Relaxed structures: Fm-3m CaF2(110) on Fm-3m KI(100)

6 cells of CaF2(110) on 5 of KI(100), with [1-10] along [01-3]; the film is strained by +2.2% and −3.7% in the plane and +1.3% along its normal. The learned potential PET-MAD placed the film on the substrate, for up to three pairs of terminations. DFT then relaxed up to 6 Å on each side of the interface, with the rest of the substrate held and the rest of the film rigid, and the same atoms of each slab alone.

The interface (60 Ca, 120 F, 30 I and 30 K atoms), relaxed in r2SCAN+rVV10:
240
Lattice="4.9589 9.9177 0 -9.9177 4.9589 0 0 0 51.2" pbc="T T F"
I 0.001 0.001 6.58
K -2.477 2.482 6.614
I -4.957 4.96 6.58
I 0.001 4.96 6.58
K -7.436 7.441 6.614
K -2.477 7.441 6.614
K 2.482 7.441 6.614
I -4.957 9.918 6.58
I 0.001 9.919 6.58
K -2.477 12.399 6.614
I -2.483 2.48 10.102
K -9.906 4.968 10.086
K -4.947 4.968 10.086
K 0.012 4.968 10.086
I -7.442 7.439 10.102
I -2.483 7.439 10.102
I 2.476 7.439 10.102
K -4.947 9.927 10.086
K 0.012 9.927 10.086
I -2.483 12.398 10.102
I 0 0 13.6
K -2.479 2.479 13.6
I -4.959 4.959 13.6
I 0 4.959 13.6
K -7.438 7.438 13.6
K -2.479 7.438 13.6
K 2.479 7.438 13.6
I -4.959 9.918 13.6
I 0 9.918 13.6
K -2.479 12.397 13.6
K 0 0 17.106
I -2.479 2.479 17.106
K -4.959 4.959 17.106
K 0 4.959 17.106
I -7.438 7.438 17.106
I -2.479 7.438 17.106
I 2.479 7.438 17.106
K -4.959 9.918 17.106
K 0 9.918 17.106
I -2.479 12.397 17.106
K -7.456 7.455 20.549
I -0.094 0.067 20.635
K -2.521 2.577 20.556
K -2.442 7.355 20.594
I -4.897 9.89 20.604
I -0.036 9.948 20.578
K -2.539 12.496 20.583
I 0.027 4.939 20.682
I -5.004 5.002 20.722
K 2.474 7.402 20.66
K -0.201 10.228 23.919
I -2.7 2.656 24.036
I -7.407 7.507 24.009
K -4.701 9.697 24.039
I -2.205 7.229 24.121
K 4.592 10.078 24.136
I -2.743 12.658 24.062
I 2.617 7.385 24.177
K -5.101 5.104 24.628
K 0.352 4.959 24.927
F -4.895 9.4 26.755
F -0.581 11.254 26.947
F -3.951 4.719 27.01
F -6.414 5.938 27.047
F 0.088 6.754 27.048
F 4.391 9.001 26.95
F 1.035 2.213 27.123
F -1.452 3.647 27.096
F 2.6 5.475 27.103
F 1.773 10.095 27.095
Ca -5.292 11.638 27.121
Ca -3.488 2.444 27.153
Ca -6.846 8.223 27.169
Ca -8.444 4.939 27.288
Ca -1.985 5.846 27.268
F -2.269 8.085 27.291
Ca -0.229 9.028 27.301
F -3.254 12.628 27.293
Ca 3.077 9.512 28.922
Ca -1.898 11.96 28.949
F -2.296 1.869 29.008
Ca -0.233 2.898 28.961
F -4.761 3.053 28.983
Ca -5.193 5.345 28.975
Ca 1.408 6.162 28.962
F 3.482 7.254 28.977
F -5.605 7.671 28.984
Ca -3.551 8.693 29.017
F -4.059 10.888 29.007
F 0.2 0.589 29.076
F 1.844 3.883 29.059
F -7.235 4.352 29.103
F -0.684 5.195 29.083
F -3.169 6.375 29.097
F 0.992 8.431 29.071
F -1.435 9.739 29.101
F 2.636 5.591 30.941
F 1.859 10.11 30.94
F -3.117 12.561 30.939
F 0.983 2.269 30.975
Ca -3.541 2.464 30.966
F -1.459 3.487 30.963
F -3.987 4.728 30.962
Ca -8.505 4.946 30.997
Ca -1.89 5.771 30.999
F -6.402 5.996 30.958
F 0.191 6.801 30.986
F -2.324 8.064 30.962
Ca -6.856 8.257 30.977
F 4.284 8.873 30.958
Ca -0.227 9.086 31.002
F -4.773 9.27 30.981
F -0.659 11.382 30.978
Ca -5.203 11.562 30.958
F 0.196 0.599 32.902
F -2.323 1.859 32.902
Ca -0.238 2.881 32.903
F -4.763 3.079 32.902
F 1.849 3.905 32.902
F -7.282 4.338 32.902
F -0.67 5.165 32.902
Ca -5.196 5.361 32.903
Ca 1.415 6.187 32.903
F -3.11 6.385 32.902
F 3.502 7.211 32.902
F -5.629 7.644 32.902
F 0.983 8.471 32.902
Ca -3.543 8.667 32.903
Ca 3.068 9.493 32.903
F -1.457 9.691 32.902
F -3.976 10.95 32.902
Ca -1.891 11.973 32.903
F 0.983 2.272 34.846
Ca -3.543 2.468 34.847
F -1.457 3.492 34.846
F -3.976 4.752 34.846
Ca -8.502 4.948 34.847
F 2.636 5.578 34.846
Ca -1.891 5.774 34.847
F -6.416 5.971 34.846
F 0.196 6.798 34.846
F -2.323 8.057 34.846
Ca -6.849 8.254 34.847
F 4.289 8.884 34.846
Ca -0.238 9.08 34.847
F -4.763 9.277 34.846
F 1.849 10.104 34.846
F -0.67 11.363 34.846
Ca -5.196 11.56 34.847
F -3.11 12.583 34.846
F 0.196 0.599 36.79
F -2.323 1.859 36.79
Ca -0.238 2.881 36.791
F -4.763 3.079 36.79
F 1.849 3.905 36.79
F -7.282 4.338 36.79
F -0.67 5.165 36.79
Ca -5.196 5.361 36.791
Ca 1.415 6.187 36.791
F -3.11 6.385 36.79
F 3.502 7.211 36.79
F -5.629 7.644 36.79
F 0.983 8.471 36.79
Ca -3.543 8.667 36.791
Ca 3.068 9.493 36.791
F -1.457 9.691 36.79
F -3.976 10.95 36.79
Ca -1.891 11.973 36.791
F 0.983 2.272 38.734
Ca -3.543 2.468 38.735
F -1.457 3.492 38.734
F -3.976 4.752 38.734
Ca -8.502 4.948 38.735
F 2.636 5.578 38.734
Ca -1.891 5.774 38.735
F -6.416 5.971 38.734
F 0.196 6.798 38.734
F -2.323 8.057 38.734
Ca -6.849 8.254 38.735
F 4.289 8.884 38.734
Ca -0.238 9.08 38.735
F -4.763 9.277 38.734
F 1.849 10.104 38.734
F -0.67 11.363 38.734
Ca -5.196 11.56 38.735
F -3.11 12.583 38.734
F 0.2 0.597 40.687
F -2.321 1.858 40.687
Ca -0.236 2.88 40.655
F -4.759 3.077 40.687
F 1.853 3.903 40.687
F -7.28 4.338 40.687
F -0.668 5.164 40.687
Ca -5.195 5.36 40.655
Ca 1.416 6.186 40.655
F -3.106 6.383 40.687
F 3.506 7.209 40.687
F -5.627 7.644 40.687
F 0.985 8.47 40.687
Ca -3.542 8.666 40.655
Ca 3.069 9.492 40.655
F -1.453 9.688 40.687
F -3.974 10.95 40.687
Ca -1.889 11.972 40.655
F 0.992 2.269 42.596
F -1.464 3.495 42.599
F -3.967 4.748 42.596
F 2.644 5.575 42.596
F -6.422 5.975 42.599
F 0.189 6.801 42.599
F -2.314 8.054 42.596
F 4.298 8.881 42.596
F -4.769 9.281 42.599
F 1.842 10.107 42.599
F -0.661 11.36 42.596
F -3.117 12.587 42.599
Ca -3.542 2.468 42.712
Ca -8.501 4.947 42.712
Ca -1.889 5.774 42.712
Ca -6.848 8.253 42.712
Ca -0.236 9.08 42.712
Ca -5.195 11.559 42.712
Ca -0.233 2.881 44.388
Ca -5.192 5.36 44.388
Ca 1.42 6.187 44.388
Ca -3.539 8.666 44.388
Ca 3.073 9.493 44.388
Ca -1.886 11.972 44.388
F 0.127 0.635 44.588
F -2.242 1.82 44.592
F -4.831 3.114 44.588
F 1.78 3.941 44.588
F -7.201 4.299 44.592
F -0.589 5.126 44.592
F -3.179 6.42 44.588
F 3.433 7.247 44.588
F -5.548 7.605 44.592
F 1.064 8.432 44.592
F -1.526 9.726 44.588
F -3.895 10.911 44.592

The strained slab of Fm-3m CaF2(110) alone (60 Ca and 120 F atoms), relaxed in r2SCAN+rVV10:
180
Lattice="4.9589 9.9177 0 -9.9177 4.9589 0 0 0 30.72" pbc="T T F"
F 1.05 2.246 6.607
F -1.53 3.537 6.608
F -3.908 4.726 6.607
F 2.703 5.552 6.607
F -6.489 6.016 6.608
F 0.123 6.843 6.608
F -2.255 8.032 6.607
F 4.356 8.858 6.607
F -4.836 9.322 6.608
F 1.776 10.148 6.608
F -0.603 11.338 6.607
F -3.183 12.628 6.608
Ca -3.547 2.478 6.795
Ca -8.505 4.958 6.795
Ca -1.894 5.784 6.795
Ca -6.853 8.264 6.795
Ca -0.241 9.09 6.795
Ca -5.2 11.57 6.795
Ca -0.242 2.892 8.479
Ca -5.201 5.371 8.479
Ca 1.411 6.198 8.479
Ca -3.548 8.677 8.479
Ca 3.064 9.504 8.479
Ca -1.895 11.983 8.479
F 0.182 0.614 8.589
F -2.319 1.865 8.59
F -4.776 3.093 8.589
F 1.835 3.92 8.589
F -7.278 4.344 8.59
F -0.666 5.171 8.59
F -3.123 6.399 8.589
F 3.488 7.226 8.589
F -5.625 7.65 8.59
F 0.987 8.476 8.59
F -1.471 9.705 8.589
F -3.972 10.956 8.59
F 0.977 2.283 10.496
Ca -3.549 2.479 10.532
F -1.462 3.502 10.496
F -3.982 4.762 10.496
Ca -8.508 4.958 10.532
F 2.63 5.589 10.496
Ca -1.896 5.785 10.532
F -6.421 5.982 10.496
F 0.191 6.808 10.496
F -2.329 8.068 10.496
Ca -6.855 8.264 10.532
F 4.283 8.894 10.496
Ca -0.243 9.091 10.532
F -4.768 9.287 10.496
F 1.844 10.114 10.496
F -0.676 11.374 10.496
Ca -5.202 11.57 10.532
F -3.115 12.593 10.496
F 0.189 0.61 12.443
F -2.33 1.869 12.443
Ca -0.244 2.892 12.444
F -4.77 3.089 12.443
F 1.842 3.916 12.443
F -7.288 4.349 12.443
F -0.677 5.175 12.443
Ca -5.203 5.372 12.444
Ca 1.408 6.198 12.444
F -3.117 6.395 12.443
F 3.495 7.222 12.443
F -5.636 7.655 12.443
F 0.976 8.481 12.443
Ca -3.55 8.677 12.444
Ca 3.061 9.504 12.444
F -1.464 9.701 12.443
F -3.983 10.961 12.443
Ca -1.897 11.983 12.444
F 0.976 2.283 14.387
Ca -3.55 2.479 14.388
F -1.464 3.502 14.387
F -3.983 4.762 14.387
Ca -8.509 4.958 14.388
F 2.629 5.588 14.387
Ca -1.897 5.785 14.388
F -6.423 5.982 14.387
F 0.189 6.808 14.387
F -2.33 8.068 14.387
Ca -6.856 8.264 14.388
F 4.282 8.894 14.387
Ca -0.244 9.091 14.388
F -4.77 9.288 14.387
F 1.842 10.114 14.387
F -0.677 11.374 14.387
Ca -5.203 11.57 14.388
F -3.117 12.594 14.387
F 0.189 0.61 16.331
F -2.33 1.869 16.331
Ca -0.244 2.892 16.332
F -4.77 3.089 16.331
F 1.842 3.916 16.331
F -7.288 4.349 16.331
F -0.677 5.175 16.331
Ca -5.203 5.372 16.332
Ca 1.408 6.198 16.332
F -3.117 6.395 16.331
F 3.495 7.222 16.331
F -5.636 7.655 16.331
F 0.976 8.481 16.331
Ca -3.55 8.677 16.332
Ca 3.061 9.504 16.332
F -1.464 9.701 16.331
F -3.983 10.961 16.331
Ca -1.897 11.983 16.332
F 0.976 2.283 18.275
Ca -3.55 2.479 18.276
F -1.464 3.502 18.275
F -3.983 4.762 18.275
Ca -8.509 4.958 18.276
F 2.629 5.588 18.275
Ca -1.897 5.785 18.276
F -6.423 5.982 18.275
F 0.189 6.808 18.275
F -2.33 8.068 18.275
Ca -6.856 8.264 18.276
F 4.282 8.894 18.275
Ca -0.244 9.091 18.276
F -4.77 9.288 18.275
F 1.842 10.114 18.275
F -0.677 11.374 18.275
Ca -5.203 11.57 18.276
F -3.117 12.594 18.275
F 0.193 0.608 20.228
F -2.328 1.869 20.228
Ca -0.243 2.891 20.196
F -4.766 3.087 20.228
F 1.846 3.914 20.228
F -7.287 4.348 20.228
F -0.675 5.175 20.228
Ca -5.202 5.37 20.196
Ca 1.41 6.197 20.196
F -3.113 6.393 20.228
F 3.499 7.22 20.228
F -5.634 7.654 20.228
F 0.978 8.481 20.228
Ca -3.549 8.676 20.196
Ca 3.063 9.503 20.196
F -1.46 9.699 20.228
F -3.981 10.96 20.228
Ca -1.896 11.982 20.196
F 0.985 2.28 22.138
F -1.47 3.506 22.141
F -3.974 4.759 22.138
F 2.638 5.586 22.138
F -6.429 5.985 22.141
F 0.182 6.812 22.141
F -2.321 8.065 22.138
F 4.291 8.892 22.138
F -4.776 9.291 22.141
F 1.835 10.118 22.141
F -0.668 11.371 22.138
F -3.123 12.597 22.141
Ca -3.549 2.478 22.254
Ca -8.508 4.958 22.254
Ca -1.896 5.784 22.254
Ca -6.855 8.264 22.254
Ca -0.243 9.09 22.254
Ca -5.202 11.57 22.254
Ca -0.24 2.891 23.93
Ca -5.199 5.371 23.93
Ca 1.413 6.197 23.93
Ca -3.546 8.677 23.93
Ca 3.066 9.503 23.93
Ca -1.893 11.983 23.93
F 0.12 0.646 24.13
F -2.249 1.831 24.133
F -4.838 3.125 24.13
F 1.773 3.952 24.13
F -7.208 4.31 24.133
F -0.596 5.136 24.133
F -3.185 6.431 24.13
F 3.426 7.257 24.13
F -5.555 7.616 24.133
F 1.057 8.442 24.133
F -1.532 9.737 24.13
F -3.902 10.922 24.133
